Relaxed surfaces of TaWC2 (P63/mmc)

Miller indices refer to the conventional cell with roughly a = 3.0 Å, c = 10.7 Å. A slab's termination, or an adsorbate's site, needn't be the most stable one. Unless it was free, the lattice is the bulk crystal's, which may come from another functional.

A (10-10) slab (16 C, 8 Ta and 8 W atoms), relaxed in r2SCAN:
32
Lattice="3.0579 0 0 0 10.5526 0 0 0 26.3758" pbc="T T F"
W 1.529 2.638 7.777
C 0 1.264 8.291
C 0 4.012 8.291
Ta 1.529 0.042 9.268
Ta 1.529 5.234 9.268
C 0 6.607 9.995
C 0 9.222 9.995
W 0 2.638 10.175
W 1.529 7.914 10.897
C 1.529 1.289 10.965
C 1.529 3.987 10.965
Ta 0 5.337 11.871
Ta 0 10.492 11.871
W 1.529 2.638 12.769
C 1.529 6.62 12.76
C 1.529 9.209 12.76
C 0 1.344 13.616
C 0 3.933 13.616
W 0 7.914 13.607
Ta 1.529 0.06 14.505
Ta 1.529 5.216 14.505
C 0 6.566 15.411
C 0 9.263 15.411
W 0 2.638 15.479
W 1.529 7.914 16.201
C 1.529 1.331 16.381
C 1.529 3.946 16.381
Ta 0 5.319 17.108
Ta 0 10.51 17.108
C 1.529 6.541 18.085
C 1.529 9.288 18.085
W 0 7.914 18.599

A (10-12) slab (20 C, 10 Ta and 10 W atoms), relaxed in r2SCAN:
40
Lattice="3.0579 0 0 0 11.8073 0 0 0 27.1387" pbc="T T F"
C 0 2.45 7.577
Ta 1.529 3.362 8.612
C 1.529 10.994 8.575
W 0 0.749 8.65
C 1.529 7.811 8.865
Ta 0 9.417 8.888
W 0 6.401 9.419
C 1.529 1.586 9.856
C 0 4.329 10.119
W 1.529 11.396 10.867
C 0 9.811 10.966
Ta 0 2.431 11.134
Ta 1.529 8.175 11.133
C 0 6.618 11.448
W 1.529 5.046 11.624
C 0 0.386 12.194
C 1.529 3.13 12.591
W 0 10.203 13.164
C 1.529 8.65 13.352
Ta 1.529 1.152 13.569
Ta 0 7.055 13.569
C 1.529 5.461 13.787
W 0 3.908 13.975
C 1.529 10.981 14.548
C 0 1.918 14.945
W 1.529 9.065 15.514
C 0 7.493 15.691
Ta 1.529 5.935 16.006
Ta 0 11.68 16.005
C 0 4.3 16.173
W 1.529 2.715 16.272
C 0 9.782 17.02
C 1.529 0.717 17.282
W 0 7.709 17.72
Ta 0 4.694 18.251
C 1.529 6.3 18.274
W 0 1.555 18.489
Ta 1.529 10.748 18.527
C 1.529 3.117 18.564
C 0 11.661 19.562

A (10-13) slab (40 C, 20 Ta and 20 W atoms), relaxed in r2SCAN:
80
Lattice="6.1159 0 0 1.529 13.209 0 0 0 25.4784" pbc="T T F"
Ta 6.116 4.157 7.723
C 6.116 2.02 7.954
C 3.056 1.833 8.173
C 6.117 8.511 8.219
C 3.059 8.461 8.253
Ta 4.584 10.023 8.547
C 3.059 11.67 8.527
C 6.113 11.668 8.539
W 1.503 7.034 8.57
W 4.616 7.018 8.57
Ta 1.522 10.113 8.561
W 6.116 0.124 8.85
C 1.535 4.794 8.886
C 4.58 4.785 8.888
W 4.584 13.151 8.858
Ta 1.575 2.58 9.369
Ta 4.535 2.573 9.368
C 1.517 0.49 10.237
C 4.599 0.494 10.24
W 3.059 5.179 10.394
W 6.115 5.242 10.489
Ta 3.054 8.39 10.546
Ta 6.119 8.39 10.519
C 1.539 6.797 10.584
C 4.576 6.799 10.584
C 1.525 10.039 10.67
C 4.587 10.04 10.667
W 3.043 11.601 10.853
W 6.129 11.602 10.853
C 3.059 3.139 11.017
C 6.116 3.154 11.072
Ta 3.053 1.071 11.647
Ta 6.122 1.119 11.658
C 1.526 12.119 12.324
C 4.589 12.118 12.318
W 1.531 3.669 12.567
W 4.586 3.667 12.569
C 3.059 5.22 12.648
C 6.116 5.216 12.685
Ta 1.529 6.838 12.739
Ta 4.587 6.838 12.739
C 3.058 8.459 12.793
C 6.115 8.455 12.83
W 1.527 10.007 12.912
W 4.588 10.008 12.91
C 1.532 1.557 13.155
C 4.584 1.557 13.161
Ta 3.052 12.556 13.821
Ta 6.121 12.605 13.832
C 3.058 10.521 14.407
C 6.115 10.537 14.462
W 3.045 2.073 14.625
W 6.131 2.074 14.625
C 1.533 3.636 14.808
C 4.586 3.635 14.811
Ta 6.12 5.285 14.932
C 1.519 6.878 14.894
C 4.597 6.877 14.894
Ta 3.055 5.285 14.959
W 3.059 8.434 14.99
W 6.115 8.496 15.084
C 1.541 13.185 15.242
C 4.575 13.181 15.238
Ta 1.483 11.095 16.11
Ta 4.639 11.102 16.111
W 1.529 0.343 16.629
W 4.589 0.524 16.621
C 1.522 8.882 16.593
C 4.594 8.89 16.59
C 3.061 2.007 16.939
Ta 1.536 3.563 16.917
Ta 4.59 3.653 16.931
W 1.555 6.641 16.909
W 4.558 6.657 16.908
C 6.115 2.006 16.952
C 6.115 5.214 17.225
C 3.057 5.164 17.259
C 6.118 11.842 17.305
C 3.058 11.656 17.524
Ta 3.058 9.518 17.756

A (10-11) slab (16 C, 8 Ta and 8 W atoms), relaxed in r2SCAN with the first 15 atoms held:
32
Lattice="3.0579 0 0 1.529 10.8799 0 0 0 26.1404" pbc="T T F"
C 3.058 5.548 10.985
Ta 1.529 9.591 11.089
C 1.529 2.753 11.193
C 3.058 8.086 11.621
W 1.529 6.602 12.159
Ta 3.058 3.828 12.373
W 1.529 1.055 12.587
C 1.529 10.451 13.125
C 1.529 4.904 13.553
Ta 3.058 8.946 13.657
C 3.058 2.109 13.762
C 1.529 7.441 14.19
W 3.058 5.957 14.728
Ta 1.529 3.184 14.942
W 3.058 0.41 15.156
W 1.529 2.207 7.791
C 3.058 0.735 7.924
C 3.058 3.456 8.558
Ta 3.058 10.166 8.606
C 1.529 8.618 8.925
Ta 1.529 4.438 9.726
W 3.058 7.379 9.732
W 3.058 1.685 10.096
C 1.529 0.199 10.533
C 3.058 9.739 15.731
C 3.058 4.238 16.066
Ta 1.529 8.204 16.184
C 1.529 1.464 16.386
C 3.058 6.828 16.907
W 1.529 5.251 17.133
Ta 3.058 2.673 17.479
C 1.529 3.784 18.444

A (20-21) slab (32 C, 16 Ta and 16 W atoms), relaxed in r2SCAN with the first 28 atoms held:
64
Lattice="3.0579 0 0 1.529 21.2708 0 0 0 27.2185" pbc="T T F"
W 3.058 12.649 11.391
Ta 1.529 20.611 11.501
W 1.529 7.303 11.61
C 3.058 16.586 11.886
C 1.529 11.241 12.105
Ta 3.058 4.576 12.158
C 3.058 19.182 12.211
C 1.529 13.836 12.43
W 1.529 1.848 12.705
Ta 3.058 9.811 12.815
W 1.529 17.774 12.924
C 1.529 5.786 13.199
C 3.058 0.441 13.418
C 1.529 8.381 13.525
Ta 3.058 15.046 13.472
C 3.058 3.036 13.744
W 1.529 12.319 14.019
Ta 3.058 20.282 14.129
W 3.058 6.974 14.238
C 1.529 16.256 14.513
C 3.058 10.911 14.732
Ta 1.529 4.246 14.786
C 1.529 18.852 14.839
C 3.058 13.507 15.058
W 3.058 1.519 15.333
Ta 1.529 9.481 15.442
W 3.058 17.444 15.552
C 3.058 5.456 15.827
W 1.529 2.446 7.79
C 3.058 1.007 8.129
C 3.058 3.761 8.442
Ta 3.058 20.906 8.967
W 1.529 12.916 9.079
C 3.058 11.467 9.374
C 1.529 19.402 9.467
Ta 1.529 4.865 9.571
C 3.058 14.253 9.693
W 3.058 2.177 10.147
Ta 1.529 10.165 10.253
W 3.058 18.266 10.419
C 3.058 6.116 10.503
C 1.529 0.759 10.768
C 3.058 8.72 10.841
Ta 1.529 15.33 10.775
C 1.529 3.405 11.09
C 1.529 0.048 16.088
Ta 1.529 14.671 16.103
C 3.058 8.09 16.193
C 1.529 2.693 16.436
W 3.058 11.992 16.713
Ta 1.529 19.845 16.727
W 1.529 6.665 16.806
C 3.058 15.893 17.076
Ta 3.058 3.965 17.348
C 1.529 10.57 17.451
C 3.058 18.571 17.608
C 1.529 13.196 17.779
Ta 3.058 9.128 18.032
W 1.529 17.044 18.017
C 1.529 5.046 18.491
Ta 3.058 14.546 18.696
C 1.529 7.786 18.851
W 3.058 6.35 19.169
C 1.529 15.759 19.512

A (20-23) slab (36 C, 18 Ta and 18 W atoms), relaxed in r2SCAN with the first 27 atoms held:
72
Lattice="3.0579 0 0 1.529 22.5511 0 0 0 27.4512" pbc="T T F"
C 3.058 10.499 11.533
Ta 1.529 8.943 11.891
C 3.058 7.387 12.248
W 1.529 0.292 12.407
Ta 3.058 3.072 12.51
C 3.058 12.947 12.455
W 1.529 5.852 12.613
C 1.529 15.748 12.566
C 1.529 21.308 12.772
Ta 3.058 19.752 13.13
C 1.529 18.196 13.487
W 3.058 11.101 13.646
C 3.058 1.205 13.694
Ta 1.529 13.881 13.749
C 1.529 4.006 13.805
W 3.058 16.661 13.853
C 1.529 9.566 14.012
Ta 3.058 8.01 14.369
C 1.529 6.454 14.727
C 1.529 12.014 14.933
W 1.529 21.91 14.885
Ta 1.529 2.139 14.989
C 3.058 14.815 15.044
W 3.058 4.919 15.092
C 3.058 20.375 15.251
Ta 1.529 18.819 15.608
C 3.058 17.263 15.966
C 3.058 14.542 7.652
C 3.058 0.48 7.753
W 1.529 1.954 7.776
Ta 3.058 21.515 8.266
C 1.529 19.929 8.393
Ta 1.529 15.56 8.587
C 3.058 3.122 8.666
W 3.058 12.966 8.897
C 1.529 11.409 8.988
W 3.058 18.618 9.085
Ta 3.058 9.889 9.488
C 1.529 8.302 9.638
Ta 1.529 3.988 9.926
W 3.058 1.208 10.015
C 1.529 13.919 10.01
C 3.058 16.654 9.996
W 3.058 6.953 10.284
C 3.058 22.202 10.287
Ta 1.529 20.618 10.612
C 3.058 19.088 11.071
C 1.529 2.213 11.189
W 1.529 12.04 11.232
Ta 3.058 14.888 11.193
C 3.058 4.954 11.274
W 1.529 17.537 11.409
C 1.529 0.274 16.231
C 3.058 3.026 16.242
W 1.529 10.164 16.207
Ta 3.058 12.891 16.208
W 1.529 15.719 16.256
C 3.058 8.555 16.549
Ta 1.529 6.984 16.797
W 3.058 20.818 17.208
C 3.058 5.518 17.336
W 1.529 3.934 17.394
C 1.529 13.865 17.432
C 3.058 11.069 17.526
Ta 3.058 1.321 17.596
C 1.529 19.46 17.848
Ta 3.058 17.869 18.007
C 1.529 16.353 18.514
C 1.529 2.333 18.579
W 3.058 14.788 18.593
Ta 1.529 12.19 18.707
C 3.058 13.21 19.768
